Relaxed surfaces of MgNiSn (Pnma)

Miller indices refer to the conventional cell with roughly a = 8.6 Å, b = 4.2 Å, c = 6.1 Å. A slab's termination, or an adsorbate's site, needn't be the most stable one. Unless it was free, the lattice is the bulk crystal's, which may come from another functional.

A (101) slab (8 Mg, 8 Ni and 8 Sn atoms), relaxed in RPBE:
24
Lattice="4.3597 0 0 0 10.6391 0 0 0 23.4218" pbc="T T F"
Sn 1.09 4.137 7.316
Mg 1.09 8.969 7.292
Mg 3.27 1.812 8.272
Sn 3.27 7.115 8.646
Ni 3.27 9.673 8.628
Ni 3.27 4.494 8.686
Sn 1.09 0.257 9.533
Ni 1.09 2.877 9.638
Ni 1.09 8.265 9.845
Mg 1.09 5.54 10.111
Sn 3.27 3.487 11.044
Mg 3.27 9.219 11.203
Mg 1.09 1.815 12.219
Sn 1.09 7.546 12.378
Mg 3.27 5.493 13.311
Ni 3.27 2.769 13.576
Ni 3.27 8.157 13.784
Sn 3.27 0.138 13.889
Ni 1.09 6.54 14.735
Ni 1.09 1.361 14.794
Sn 1.09 3.919 14.776
Mg 1.09 9.222 15.149
Mg 3.27 2.065 16.13
Sn 3.27 6.897 16.105

A (101) slab with H added as an adsorbate (1 H, 16 Mg, 16 Ni and 16 Sn atoms), relaxed in RPBE with the first 28 atoms held:
49
Lattice="8.7195 0 0 0 10.6391 0 0 0 23.4218" pbc="T T F"
Mg 1.09 8.969 6.042
Mg 5.45 8.969 6.042
Sn 1.09 4.137 6.066
Sn 5.45 4.137 6.066
Mg 3.27 1.812 7.022
Mg 7.63 1.812 7.022
Ni 3.27 4.494 7.436
Ni 7.63 4.494 7.436
Sn 3.27 7.115 7.396
Sn 7.63 7.115 7.396
Ni 3.27 9.673 7.378
Ni 7.63 9.673 7.378
Sn 1.09 0.257 8.283
Sn 5.45 0.257 8.283
Ni 1.09 2.877 8.388
Ni 5.45 2.877 8.388
Ni 1.09 8.265 8.595
Ni 5.45 8.265 8.595
Mg 1.09 5.54 8.861
Mg 5.45 5.54 8.861
Sn 3.27 3.487 9.794
Sn 7.63 3.487 9.794
Mg 3.27 9.219 9.953
Mg 7.63 9.219 9.953
Mg 1.09 1.815 10.969
Mg 5.45 1.815 10.969
Sn 1.09 7.546 11.128
Sn 5.45 7.546 11.128
Mg 3.259 5.506 12.062
Mg 7.641 5.506 12.062
Ni 3.249 2.772 12.338
Ni 7.65 2.772 12.338
Ni 3.267 8.187 12.537
Ni 7.632 8.187 12.537
Sn 3.314 0.159 12.553
Sn 7.585 0.159 12.553
Sn 1.09 3.946 13.525
Sn 5.45 3.935 13.516
Ni 5.45 6.545 13.485
Ni 1.09 6.559 13.493
Ni 5.45 1.37 13.551
Ni 1.09 1.353 13.679
Mg 5.45 9.233 13.896
Mg 1.09 9.262 13.861
Mg 3.295 2.057 14.868
Mg 7.604 2.057 14.868
Sn 3.273 6.931 14.859
Sn 7.627 6.931 14.859
H 1.09 0.556 15.011

A (101) slab with CH3 added as an adsorbate (1 C, 3 H, 16 Mg, 16 Ni and 16 Sn atoms), relaxed in RPBE with the first 28 atoms held:
52
Lattice="8.7195 0 0 0 10.6391 0 0 0 23.4218" pbc="T T F"
Mg 1.09 8.969 6.042
Mg 5.45 8.969 6.042
Sn 1.09 4.137 6.066
Sn 5.45 4.137 6.066
Mg 3.27 1.812 7.022
Mg 7.63 1.812 7.022
Ni 3.27 4.494 7.436
Ni 7.63 4.494 7.436
Sn 3.27 7.115 7.396
Sn 7.63 7.115 7.396
Ni 3.27 9.673 7.378
Ni 7.63 9.673 7.378
Sn 1.09 0.257 8.283
Sn 5.45 0.257 8.283
Ni 1.09 2.877 8.388
Ni 5.45 2.877 8.388
Ni 1.09 8.265 8.595
Ni 5.45 8.265 8.595
Mg 1.09 5.54 8.861
Mg 5.45 5.54 8.861
Sn 3.27 3.487 9.794
Sn 7.63 3.487 9.794
Mg 3.27 9.219 9.953
Mg 7.63 9.219 9.953
Mg 1.09 1.815 10.969
Mg 5.45 1.815 10.969
Sn 1.09 7.546 11.128
Sn 5.45 7.546 11.128
Mg 3.271 5.472 12.062
Mg 7.628 5.477 12.062
Ni 7.629 2.768 12.331
Ni 3.27 2.742 12.459
Ni 3.27 8.149 12.535
Ni 7.63 8.137 12.526
Sn 7.63 0.123 12.618
Sn 3.27 0.139 12.703
Ni 1.081 1.343 13.497
Ni 5.459 1.343 13.497
Sn 1.091 3.899 13.52
Sn 5.448 3.899 13.522
Ni 1.089 6.516 13.48
Ni 5.45 6.516 13.481
Mg 1.074 9.203 13.895
Mg 5.466 9.203 13.895
Mg 7.631 2.031 14.867
Sn 3.269 6.884 14.85
Sn 7.63 6.874 14.852
Mg 3.272 1.965 15.208
C 3.25 2.055 17.343
H 4.217 2.396 17.749
H 2.478 2.754 17.707
H 3.036 1.067 17.785
